Relaxed point defects in Ir3B2 (Fdd2)

Each is one defect in a periodic cell, named by the atoms that it adds and removes. Nearby atoms may have rearranged, and its site needn't be the most stable one. Unless it was free, the lattice is the bulk crystal's, which may come from another functional.

In in place of one Ir atom (B32InIr47), relaxed in PBEsol:
80
Lattice="-10.0351 0 0 5.0176 6.0164 -7.7691 -5.0176 -6.0164 -7.7691" pbc="T T T"
Ir -4.998 0.004 -13.613
B -6.648 -0.989 -12.659
Ir -7.495 0.951 -12.677
Ir -2.517 -0.981 -12.644
B -3.369 0.971 -12.65
Ir -5.04 -2.019 -11.683
Ir -5.005 2.003 -11.678
B -9.145 -2.084 -11.643
Ir -9.967 -0.141 -11.577
Ir -12.529 -3.007 -10.712
Ir -7.541 -1.008 -10.723
B -1.647 -0.967 -10.682
B -8.388 0.966 -10.713
Ir -2.469 0.998 -10.717
B -1.603 2.93 -10.735
Ir 2.487 2.994 -10.727
Ir -4.952 -4.007 -9.762
B -10.877 -3.992 -9.734
Ir -10.086 -2.056 -9.695
B -4.145 -2.048 -9.726
Ir -5.007 -0.004 -9.74
Ir 0.045 1.997 -9.742
B -5.886 2.061 -9.721
Ir -5.067 4.01 -9.723
B 0.866 3.961 -9.727
Ir -12.474 -5.039 -8.813
B -8.361 -5.049 -8.788
Ir -7.523 -2.991 -8.785
B -6.637 -0.972 -8.774
Ir -2.551 -1.011 -8.768
B -3.369 0.939 -8.76
Ir -7.454 0.984 -8.779
Ir -2.483 2.977 -8.777
Ir 2.474 5.008 -8.782
B -1.613 5.051 -8.773
B -5.914 -4.014 -7.899
Ir -5.003 -5.98 -7.764
Ir -9.986 -4.045 -7.78
B -9.169 -2.084 -7.766
Ir -5.067 -2.085 -7.78
Ir -10.015 -0.015 -7.795
Ir -4.948 2.01 -7.804
B -0.798 2.029 -7.781
B -4.145 3.974 -7.788
Ir -0.027 4.013 -7.78
B -13.326 -5.064 -6.891
Ir -2.544 -3.017 -6.858
Ir -7.56 -1.003 -6.852
Ir -2.538 4.996 -6.853
Ir -7.484 -5.039 -6.845
B -1.631 -0.976 -6.832
B -8.366 0.966 -6.844
Ir -2.427 0.995 -6.842
Ir -7.511 3.009 -6.816
B 3.382 5.035 -6.836
B -10.935 -3.992 -5.852
Ir -10.099 -2.041 -5.851
B -4.114 -1.984 -5.887
Ir -5.001 0 -5.867
B -5.858 2.044 -5.852
Ir 0.087 2.013 -5.857
Ir -5.052 3.996 -5.857
B 0.89 3.989 -5.84
In -5.15 -4.177 -5.53
Ir -7.583 -3.009 -4.858
B -6.662 -0.969 -4.939
Ir -2.534 -1.002 -4.905
Ir -7.462 0.991 -4.898
B -3.343 0.963 -4.898
Ir -2.487 3.002 -4.886
B -9.233 -2.031 -3.908
Ir -5.052 -1.964 -3.936
Ir -10.027 -0.002 -3.913
Ir -4.95 1.988 -3.916
B -0.844 2.043 -3.919
Ir -7.559 -1.013 -2.982
B -8.38 0.99 -2.967
Ir -2.437 0.988 -2.962
B -1.637 -0.985 -2.946
Ir -4.984 0.002 -1.965
